Relaxed surfaces of TaMnPt2 (P4/mmm)

Miller indices refer to the conventional cell with roughly a = 2.8 Å, c = 7.7 Å. A slab's termination, or an adsorbate's site, needn't be the most stable one. Unless it was free, the lattice is the bulk crystal's, which may come from another functional.

A (102) slab with H added as an adsorbate (1 H, 8 Mn, 16 Pt and 8 Ta atoms), relaxed in RPBE with the first 16 atoms held:
33
Lattice="5.7002 0 0 0 9.7021 0 0 0 21.8726" pbc="T T F"
Mn 0 1.692 6.195
Mn 2.85 1.692 6.195
Pt 1.425 4.215 6.205
Pt 4.275 4.215 6.205
Ta 0 6.609 6.281
Ta 2.85 6.609 6.281
Pt 1.425 9.041 6.303
Pt 4.275 9.041 6.303
Pt 1.425 2.216 8.506
Pt 4.275 2.216 8.506
Ta 0 4.679 8.533
Ta 2.85 4.679 8.533
Mn 0 9.53 8.533
Mn 2.85 9.53 8.533
Pt 1.425 7.141 8.56
Pt 4.275 7.141 8.56
Pt 4.275 0.545 10.823
Ta 0 3.003 10.831
Ta 2.851 3.003 10.831
Pt 1.425 0.568 10.859
Pt 4.275 5.448 10.867
Pt 1.425 5.457 10.863
Mn 2.858 7.846 10.854
Mn 5.693 7.846 10.854
Pt 1.425 8.31 13.028
Pt 4.275 3.478 13.149
Pt 1.425 3.557 13.133
Pt 4.275 8.381 13.063
Ta 0.03 1.11 13.162
Ta 2.821 1.11 13.162
Mn 2.864 6.013 13.19
Mn 5.687 6.013 13.19
H 1.425 0.89 14.499

A (102) slab (8 Mn, 16 Pt and 8 Ta atoms), relaxed in RPBE with the first 16 atoms held:
32
Lattice="5.7002 0 0 0 9.7021 0 0 0 21.8726" pbc="T T F"
Mn 0 1.692 6.195
Mn 2.85 1.692 6.195
Pt 1.425 4.215 6.205
Pt 4.275 4.215 6.205
Ta 0 6.609 6.281
Ta 2.85 6.609 6.281
Pt 1.425 9.041 6.303
Pt 4.275 9.041 6.303
Pt 1.425 2.216 8.506
Pt 4.275 2.216 8.506
Ta 0 4.679 8.533
Ta 2.85 4.679 8.533
Mn 0 9.53 8.533
Mn 2.85 9.53 8.533
Pt 1.425 7.141 8.56
Pt 4.275 7.141 8.56
Pt 1.425 0.552 10.8
Pt 4.275 0.551 10.799
Ta 0 3.004 10.829
Ta 2.85 3.004 10.829
Pt 1.425 5.449 10.878
Pt 4.275 5.449 10.878
Mn 0 7.841 10.893
Mn 2.85 7.841 10.893
Ta 0 1.06 13.082
Ta 2.85 1.06 13.082
Pt 1.425 8.343 13.113
Pt 4.275 8.341 13.112
Pt 1.425 3.453 13.166
Pt 4.275 3.453 13.166
Mn 0 5.977 13.191
Mn 2.85 5.977 13.191
